Relaxed surfaces of C5Zr4Ta2 (R-3m)

Miller indices refer to the conventional cell with roughly a = 3.3 Å, c = 47.0 Å. A slab's termination, or an adsorbate's site, needn't be the most stable one. Unless it was free, the lattice is the bulk crystal's, which may come from another functional.

A (0 1 -1 11) slab (25 C, 10 Ta and 20 Zr atoms), relaxed in r2SCAN:
55
Lattice="3.2689 0 0 1.6344 18.8954 0 0 0 24.9986" pbc="T T F"
C 3.269 8.298 7.594
C 3.269 4.916 7.655
Zr 1.634 6.578 7.695
Zr 1.634 9.866 7.7
C 3.269 11.664 7.719
C 3.269 1.523 7.787
Zr 1.634 3.25 7.793
Ta 1.634 13.007 7.828
C 1.634 16.973 7.973
Zr 3.269 18.827 7.95
Ta 3.269 15.606 8.26
C 1.634 6.664 9.933
C 1.634 3.333 10.038
Zr 3.269 5 10.017
Zr 3.268 8.298 9.96
C 1.634 10.024 9.981
Ta 3.268 11.491 9.955
C 1.634 0.004 10.192
Zr 3.269 1.687 10.156
C 3.269 15.53 10.363
Zr 1.635 17.294 10.365
Ta 1.635 14.027 10.512
Ta 1.634 9.964 12.2
C 3.269 5.112 12.35
Zr 1.634 6.749 12.287
C 3.269 8.488 12.299
Zr 1.634 3.436 12.412
C 3.269 1.789 12.499
Zr 1.635 0.141 12.587
C 1.634 17.361 12.649
C 1.635 13.985 12.7
Zr 3.269 15.724 12.712
Ta 3.27 12.509 12.798
Ta 3.268 8.446 14.487
Zr 3.268 5.179 14.634
C 1.635 6.943 14.635
Zr 3.269 1.89 14.842
C 1.635 3.573 14.806
C 1.635 0.245 14.961
Ta 1.636 10.982 15.044
C 3.269 12.449 15.018
Zr 1.635 14.175 15.038
Zr 1.635 17.473 14.982
C 3.269 15.809 15.066
Ta 1.634 6.867 16.739
Zr 1.635 3.646 17.048
C 3.269 5.5 17.026
Zr 1.635 0.327 17.206
C 3.269 2.054 17.212
Ta 3.269 9.466 17.17
C 1.635 10.809 17.28
Zr 3.27 12.607 17.298
Zr 3.269 15.895 17.304
C 1.635 17.557 17.344
C 1.635 14.175 17.405

A (0 1 -1 17) slab (30 C, 12 Ta and 24 Zr atoms), relaxed in r2SCAN:
66
Lattice="3.2689 0 0 1.6344 22.5086 0 0 0 27.8435" pbc="T T F"
C 1.634 7.607 7.735
Ta 3.269 6.297 7.782
Zr 3.269 9.546 8.094
C 1.634 11.086 8.239
Zr 3.269 12.84 8.61
C 1.634 14.475 8.811
Zr 3.269 16.123 9.207
C 1.634 17.825 9.462
Ta 1.634 4.256 9.722
C 3.269 5.69 9.762
Zr 3.269 19.351 9.895
Zr 1.634 7.5 10.135
C 3.269 9.124 10.278
C 1.634 21.118 10.286
Zr 1.634 10.795 10.602
Ta 3.269 22.428 10.664
C 3.269 12.434 10.802
Zr 1.634 14.084 11.146
C 3.269 15.729 11.407
Ta 3.269 2.276 11.624
C 1.634 3.774 11.745
Zr 1.634 17.327 11.775
C 3.269 19.022 12.15
Zr 3.269 5.482 12.15
C 1.634 7.107 12.368
Ta 1.634 20.47 12.433
Zr 3.269 8.767 12.647
C 1.634 10.4 12.88
Zr 3.269 12.058 13.162
C 1.634 13.697 13.43
Ta 1.634 0.303 13.541
C 3.269 1.781 13.739
Zr 3.269 15.324 13.727
Zr 1.634 3.464 14.117
C 1.634 17.007 14.104
Ta 3.269 18.485 14.303
C 3.269 5.091 14.414
Zr 1.634 6.73 14.681
C 3.269 8.388 14.963
Zr 1.634 10.021 15.196
Ta 1.634 20.826 15.41
C 3.269 11.681 15.475
Zr 1.634 13.306 15.693
C 3.269 22.275 15.694
Zr 3.269 1.461 16.069
C 3.269 15.014 16.098
Ta 1.634 16.512 16.219
C 1.634 3.059 16.437
Zr 3.269 4.704 16.698
C 1.634 6.354 17.041
Zr 3.269 7.993 17.241
Ta 3.269 18.869 17.179
C 1.634 9.664 17.565
C 1.634 20.178 17.557
Zr 3.269 11.288 17.709
Zr 3.269 21.946 17.948
C 1.634 13.099 18.081
Ta 3.269 14.532 18.122
C 3.269 0.964 18.382
Zr 1.634 2.665 18.636
C 3.269 4.313 19.033
Zr 1.634 5.948 19.233
C 3.269 7.702 19.605
Zr 1.634 9.243 19.749
C 3.269 11.181 20.108
Ta 1.634 12.491 20.062

A (0 1 -1 20) slab (30 C, 12 Ta and 24 Zr atoms), relaxed in r2SCAN:
66
Lattice="3.2689 0 0 0 24.6065 0 0 0 28.2875" pbc="T T F"
Ta 0 5.733 7.787
C 1.634 7.051 7.836
Zr 0 8.945 8.347
C 1.634 10.47 8.614
Zr 0 12.186 9.12
C 1.634 13.8 9.448
Ta 1.634 3.604 9.53
C 0 4.997 9.728
Zr 0 15.416 9.97
Zr 1.634 6.746 10.223
C 1.634 17.092 10.346
C 0 8.354 10.494
Zr 1.634 9.989 10.949
Zr 0 18.58 10.895
C 0 11.608 11.275
Ta 0 1.4 11.365
C 1.634 20.325 11.432
C 1.634 2.794 11.497
Zr 1.634 13.227 11.74
Ta 0 21.628 11.886
Zr 0 4.56 12.062
C 0 14.852 12.133
C 1.634 6.156 12.423
Zr 1.634 16.421 12.622
Zr 0 7.795 12.825
C 0 18.08 13.113
Ta 1.634 23.862 13.085
C 1.634 9.411 13.187
C 0 0.733 13.363
Ta 1.634 19.518 13.502
Zr 0 11.045 13.601
Zr 1.634 2.384 13.901
C 1.634 12.661 13.991
C 0 3.983 14.296
Zr 0 14.259 14.386
Zr 1.634 5.598 14.687
Ta 0 21.732 14.786
C 1.634 15.911 14.925
C 0 7.232 15.101
Ta 0 17.388 15.203
C 1.634 23.17 15.174
Zr 1.634 8.848 15.462
Zr 0 0.222 15.665
C 0 10.488 15.865
C 1.634 1.792 16.155
Zr 1.634 12.083 16.226
Ta 1.634 19.622 16.402
Zr 0 3.416 16.547
C 0 13.85 16.791
Ta 1.634 15.244 16.923
C 0 20.925 16.856
C 1.634 5.036 17.012
Zr 0 6.654 17.339
Zr 1.634 22.67 17.392
C 1.634 8.289 17.793
C 0 24.158 17.941
Zr 0 9.898 18.064
Zr 1.634 1.227 18.317
C 1.634 11.647 18.56
C 0 2.843 18.839
Ta 0 13.04 18.757
Zr 1.634 4.458 19.167
C 0 6.173 19.673
Zr 1.634 7.698 19.941
C 0 9.592 20.451
Ta 1.634 10.91 20.5

A (01-18) slab (20 C, 8 Ta and 16 Zr atoms), relaxed in r2SCAN:
44
Lattice="3.2689 0 0 0 17.5009 0 0 0 25.4051" pbc="T T F"
C 1.634 15.645 7.882
Ta 0 16.891 7.97
Zr 0 13.847 8.177
C 1.634 12.294 8.284
Zr 0 10.625 8.63
C 1.634 8.986 8.809
Zr 0 7.367 9.151
C 1.634 5.675 9.352
Zr 0 4.122 9.704
C 1.634 2.325 9.93
Ta 1.634 15.768 10.183
Ta 0 0.969 10.33
C 0 14.318 10.427
Zr 1.634 12.636 10.64
C 0 11.008 10.854
Zr 1.634 9.366 11.14
C 0 7.733 11.384
Zr 1.634 6.114 11.69
C 0 4.46 11.932
Zr 1.634 2.872 12.272
C 0 1.131 12.472
Ta 0 14.577 12.612
Ta 1.634 17.166 12.794
C 1.634 13.111 12.933
Zr 0 11.371 13.133
C 1.634 9.782 13.473
Zr 0 8.129 13.715
C 1.634 6.509 14.022
Zr 0 4.876 14.266
C 1.634 3.235 14.551
Zr 0 1.606 14.765
C 1.634 17.426 14.978
Ta 1.634 13.273 15.075
Ta 0 15.975 15.222
C 0 11.917 15.475
Zr 1.634 10.12 15.701
C 0 8.567 16.053
Zr 1.634 6.875 16.255
C 0 5.256 16.596
Zr 1.634 3.618 16.775
C 0 1.948 17.121
Zr 1.634 0.396 17.228
Ta 1.634 14.852 17.435
C 0 16.098 17.523

A (0 1 -1 23) slab (35 C, 14 Ta and 28 Zr atoms), relaxed in r2SCAN:
77
Lattice="3.2689 0 0 1.6344 26.8393 0 0 0 30.2585" pbc="T T F"
Ta 3.269 5.27 7.746
C 1.634 6.578 7.891
Zr 3.269 8.435 8.535
C 1.634 9.931 8.915
Ta 1.634 3.011 9.355
Zr 3.269 11.605 9.549
C 3.269 4.393 9.618
C 1.634 13.183 9.992
Zr 1.634 6.11 10.253
C 3.269 7.684 10.631
Zr 3.269 14.753 10.629
Ta 3.269 0.742 10.999
C 1.634 16.39 11.119
Zr 1.634 9.287 11.211
C 1.634 2.087 11.264
C 3.269 10.871 11.657
Zr 3.269 17.835 11.764
Zr 3.269 3.796 11.94
Zr 1.634 12.449 12.242
C 1.634 5.361 12.397
C 1.634 19.534 12.409
Ta 3.269 25.229 12.698
C 3.269 14.036 12.751
Zr 3.269 6.967 12.93
Ta 3.269 20.805 12.942
C 1.634 26.611 12.912
Zr 1.634 15.565 13.346
C 1.634 8.551 13.396
Zr 1.634 1.484 13.615
Zr 3.269 10.146 13.939
C 3.269 17.184 13.946
C 3.269 3.041 14.103
Ta 1.634 22.96 14.274
Ta 1.634 18.593 14.423
C 1.634 11.725 14.455
Zr 1.634 4.641 14.624
C 3.269 24.414 14.643
Zr 3.269 13.286 14.96
C 3.269 6.236 15.129
Zr 1.634 26.025 15.299
Zr 1.634 7.831 15.634
C 1.634 14.897 15.616
C 1.634 0.747 15.803
Ta 3.269 20.718 15.836
Ta 3.269 16.351 15.985
C 3.269 9.431 16.155
Zr 3.269 2.326 16.319
C 1.634 22.127 16.312
Zr 1.634 10.988 16.643
C 1.634 3.921 16.862
Zr 3.269 23.746 16.912
Zr 3.269 5.504 17.329
C 3.269 12.7 17.347
Ta 1.634 18.506 17.317
C 1.634 25.276 17.508
Ta 1.634 14.082 17.561
C 3.269 19.777 17.85
C 1.634 7.111 17.862
Zr 1.634 0.022 18.016
Zr 3.269 8.675 18.318
Zr 1.634 21.476 18.494
C 3.269 1.601 18.601
Zr 1.634 3.185 19.047
C 1.634 10.385 18.994
C 3.269 22.921 19.14
Ta 3.269 11.73 19.259
C 3.269 4.788 19.627
Zr 1.634 24.558 19.629
Zr 1.634 6.362 20.005
C 3.269 26.128 20.266
C 3.269 8.079 20.64
Zr 3.269 0.867 20.71
Ta 1.634 9.461 20.903
C 1.634 2.541 21.343
Zr 3.269 4.037 21.723
C 1.634 5.894 22.367
Ta 3.269 7.202 22.513
